Relaxed structures: Fr5CuO2Te

Biaxial strain was applied to Fr5CuO2Te in the (110) plane. Positive strain is tensile. Indices refer to the conventional cell of the ordered crystal (P4/mmm). The atoms and the rest of the lattice relaxed, so that the only stress is the imposed one.

Fr5CuO2Te (P4/mmm), relaxed in HSE06:
{"group": "P4/mmm", "cell": {"a": 6.108, "c": 9.731}, "sites": [["Cu", "1b", 0, 0, 0.5], ["Fr", "1a", 0, 0, 0], ["Fr", "4i", 0, 0.5, 0.2744], ["O", "2g", 0, 0, 0.3152], ["Te", "1c", 0.5, 0.5, 0]]}

Fr5CuO2Te (P4/mmm), relaxed in HISS:
{"group": "P4/mmm", "cell": {"a": 6.054, "c": 9.699}, "sites": [["Cu", "1b", 0, 0, 0.5], ["Fr", "1a", 0, 0, 0], ["Fr", "4i", 0, 0.5, 0.2736], ["O", "2g", 0, 0, 0.3152], ["Te", "1c", 0.5, 0.5, 0]]}

Fr5CuO2Te (P4/mmm), -1% biaxial strain in the (110) plane, relaxed in HSE06:
{"group": "Cmmm", "cell": {"a": 8.551, "b": 8.729, "c": 9.622}, "sites": [["Cu", "2d", 0, 0, 0.5], ["Fr", "2a", 0, 0, 0], ["Fr", "8m", 0.25, 0.25, 0.2744], ["O", "4k", 0, 0, 0.3134], ["Te", "2b", 0, 0.5, 0]]}

Fr5CuO2Te (P4/mmm), -1% biaxial strain in the (110) plane, relaxed in PBEsol:
{"group": "Cmmm", "cell": {"a": 8.42, "b": 8.597, "c": 9.441}, "sites": [["Cu", "2d", 0, 0, 0.5], ["Fr", "2a", 0, 0, 0], ["Fr", "8m", 0.25, 0.25, 0.2739], ["O", "4k", 0, 0, 0.3112], ["Te", "2b", 0, 0.5, 0]]}

Fr5CuO2Te (P4/mmm), -1% biaxial strain in the (110) plane, relaxed in r2SCAN:
{"group": "Cmmm", "cell": {"a": 8.555, "b": 8.73, "c": 9.6}, "sites": [["Cu", "2d", 0, 0, 0.5], ["Fr", "2a", 0, 0, 0], ["Fr", "8m", 0.25, 0.25, 0.2758], ["O", "4k", 0, 0, 0.314], ["Te", "2b", 0, 0.5, 0]]}

Fr5CuO2Te (P4/mmm), -1% biaxial strain in the (110) plane, relaxed in r2SCAN+D3(BJ)-ATM:
{"group": "Cmmm", "cell": {"a": 8.501, "b": 8.676, "c": 9.56}, "sites": [["Cu", "2d", 0, 0, 0.5], ["Fr", "2a", 0, 0, 0], ["Fr", "8m", 0.25, 0.25, 0.2763], ["O", "4k", 0, 0, 0.3132], ["Te", "2b", 0, 0.5, 0]]}

Fr5CuO2Te (P4/mmm), -1% biaxial strain in the (110) plane, relaxed in HISS:
{"group": "Cmmm", "cell": {"a": 8.48, "b": 8.654, "c": 9.589}, "sites": [["Cu", "2d", 0, 0, 0.5], ["Fr", "2a", 0, 0, 0], ["Fr", "8m", 0.25, 0.25, 0.2736], ["O", "4k", 0, 0, 0.3134], ["Te", "2b", 0, 0.5, 0]]}

Fr5CuO2Te (P4/mmm), -2% biaxial strain in the (110) plane, relaxed in HSE06:
{"group": "Cmmm", "cell": {"a": 8.464, "b": 8.818, "c": 9.525}, "sites": [["Cu", "2d", 0, 0, 0.5], ["Fr", "2a", 0, 0, 0], ["Fr", "8m", 0.25, 0.25, 0.2743], ["O", "4k", 0, 0, 0.3118], ["Te", "2b", 0, 0.5, 0]]}

Fr5CuO2Te (P4/mmm), -2% biaxial strain in the (110) plane, relaxed in PBEsol:
{"group": "Cmmm", "cell": {"a": 8.335, "b": 8.688, "c": 9.346}, "sites": [["Cu", "2d", 0, 0, 0.5], ["Fr", "2a", 0, 0, 0], ["Fr", "8m", 0.25, 0.25, 0.274], ["O", "4k", 0, 0, 0.3097], ["Te", "2b", 0, 0.5, 0]]}

Fr5CuO2Te (P4/mmm), -2% biaxial strain in the (110) plane, relaxed in r2SCAN:
{"group": "Cmmm", "cell": {"a": 8.469, "b": 8.822, "c": 9.503}, "sites": [["Cu", "2d", 0, 0, 0.5], ["Fr", "2a", 0, 0, 0], ["Fr", "8m", 0.25, 0.25, 0.2757], ["O", "4k", 0, 0, 0.3124], ["Te", "2b", 0, 0.5, 0]]}

Fr5CuO2Te (P4/mmm), -2% biaxial strain in the (110) plane, relaxed in r2SCAN+D3(BJ)-ATM:
{"group": "Cmmm", "cell": {"a": 8.415, "b": 8.767, "c": 9.463}, "sites": [["Cu", "2d", 0, 0, 0.5], ["Fr", "2a", 0, 0, 0], ["Fr", "8m", 0.25, 0.25, 0.2763], ["O", "4k", 0, 0, 0.3117], ["Te", "2b", 0, 0.5, 0]]}

Fr5CuO2Te (P4/mmm), -2% biaxial strain in the (110) plane, relaxed in HISS:
{"group": "Cmmm", "cell": {"a": 8.394, "b": 8.744, "c": 9.492}, "sites": [["Cu", "2d", 0, 0, 0.5], ["Fr", "2a", 0, 0, 0], ["Fr", "8m", 0.25, 0.25, 0.2737], ["O", "4k", 0, 0, 0.3119], ["Te", "2b", 0, 0.5, 0]]}

Fr5CuO2Te (P4/mmm), -3% biaxial strain in the (110) plane, relaxed in HSE06:
{"group": "Cmmm", "cell": {"a": 8.378, "b": 8.909, "c": 9.428}, "sites": [["Cu", "2d", 0, 0, 0.5], ["Fr", "2a", 0, 0, 0], ["Fr", "8m", 0.25, 0.25, 0.2742], ["O", "4k", 0, 0, 0.3103], ["Te", "2b", 0, 0.5, 0]]}

Fr5CuO2Te (P4/mmm), -3% biaxial strain in the (110) plane, relaxed in PBEsol:
{"group": "Cmmm", "cell": {"a": 8.25, "b": 8.781, "c": 9.251}, "sites": [["Cu", "2d", 0, 0, 0.5], ["Fr", "2a", 0, 0, 0], ["Fr", "8m", 0.25, 0.25, 0.274], ["O", "4k", 0, 0, 0.3081], ["Te", "2b", 0, 0.5, 0]]}

Fr5CuO2Te (P4/mmm), -3% biaxial strain in the (110) plane, relaxed in r2SCAN:
{"group": "Cmmm", "cell": {"a": 8.382, "b": 8.915, "c": 9.406}, "sites": [["Cu", "2d", 0, 0, 0.5], ["Fr", "2a", 0, 0, 0], ["Fr", "8m", 0.25, 0.25, 0.2756], ["O", "4k", 0, 0, 0.3109], ["Te", "2b", 0, 0.5, 0]]}

Fr5CuO2Te (P4/mmm), -3% biaxial strain in the (110) plane, relaxed in r2SCAN+D3(BJ)-ATM:
{"group": "Cmmm", "cell": {"a": 8.329, "b": 8.861, "c": 9.367}, "sites": [["Cu", "2d", 0, 0, 0.5], ["Fr", "2a", 0, 0, 0], ["Fr", "8m", 0.25, 0.25, 0.2762], ["O", "4k", 0, 0, 0.3101], ["Te", "2b", 0, 0.5, 0]]}

Fr5CuO2Te (P4/mmm), -3% biaxial strain in the (110) plane, relaxed in HISS:
{"group": "Cmmm", "cell": {"a": 8.309, "b": 8.836, "c": 9.395}, "sites": [["Cu", "2d", 0, 0, 0.5], ["Fr", "2a", 0, 0, 0], ["Fr", "8m", 0.25, 0.25, 0.2739], ["O", "4k", 0, 0, 0.3103], ["Te", "2b", 0, 0.5, 0]]}

Fr5CuO2Te (P4/mmm), -3% biaxial strain in the (110) plane, other dimensions held, relaxed in HSE06:
{"group": "Cmmm", "cell": {"a": 8.378, "b": 8.637, "c": 9.428}, "sites": [["Cu", "2d", 0, 0, 0.5], ["Fr", "2a", 0, 0, 0], ["Fr", "8m", 0.25, 0.25, 0.275], ["O", "4k", 0, 0, 0.3106], ["Te", "2b", 0, 0.5, 0]]}

Fr5CuO2Te (P4/mmm), -3% biaxial strain in the (110) plane, other dimensions held, relaxed in PBEsol:
{"group": "Cmmm", "cell": {"a": 8.25, "b": 8.505, "c": 9.251}, "sites": [["Cu", "2d", 0, 0, 0.5], ["Fr", "2a", 0, 0, 0], ["Fr", "8m", 0.25, 0.25, 0.2745], ["O", "4k", 0, 0, 0.3085], ["Te", "2b", 0, 0.5, 0]]}

Fr5CuO2Te (P4/mmm), -3% biaxial strain in the (110) plane, other dimensions held, relaxed in r2SCAN:
{"group": "Cmmm", "cell": {"a": 8.382, "b": 8.642, "c": 9.406}, "sites": [["Cu", "2d", 0, 0, 0.5], ["Fr", "2a", 0, 0, 0], ["Fr", "8m", 0.25, 0.25, 0.2764], ["O", "4k", 0, 0, 0.3111], ["Te", "2b", 0, 0.5, 0]]}

Fr5CuO2Te (P4/mmm), -3% biaxial strain in the (110) plane, other dimensions held, relaxed in r2SCAN+D3(BJ)-ATM:
{"group": "Cmmm", "cell": {"a": 8.329, "b": 8.587, "c": 9.367}, "sites": [["Cu", "2d", 0, 0, 0.5], ["Fr", "2a", 0, 0, 0], ["Fr", "8m", 0.25, 0.25, 0.277], ["O", "4k", 0, 0, 0.3104], ["Te", "2b", 0, 0.5, 0]]}

Fr5CuO2Te (P4/mmm), -3% biaxial strain in the (110) plane, other dimensions held, relaxed in HISS:
{"group": "Cmmm", "cell": {"a": 8.309, "b": 8.566, "c": 9.395}, "sites": [["Cu", "2d", 0, 0, 0.5], ["Fr", "2a", 0, 0, 0], ["Fr", "8m", 0.25, 0.25, 0.2744], ["O", "4k", 0, 0, 0.3107], ["Te", "2b", 0, 0.5, 0]]}
